Relaxed surfaces of Ta5C4S2 (R-3m)

Miller indices refer to the conventional cell with roughly a = 3.2 Å, c = 48.8 Å. A slab's termination, or an adsorbate's site, needn't be the most stable one. Unless it was free, the lattice is the bulk crystal's, which may come from another functional.

A (0001) slab (4 C, 2 S and 5 Ta atoms), relaxed in r2SCAN+D4:
11
Lattice="3.175 0 0 -1.5875 2.7496 0 0 0 28.3921" pbc="T T F"
S 0 0 7.448
Ta 0 1.833 9.096
C 0 0 10.371
Ta 1.587 0.917 11.599
C 0 1.833 12.912
Ta 0 0 14.196
C 1.587 0.917 15.48
Ta 0 1.833 16.793
C 0 0 18.021
Ta 1.587 0.917 19.296
S 0 0 20.944
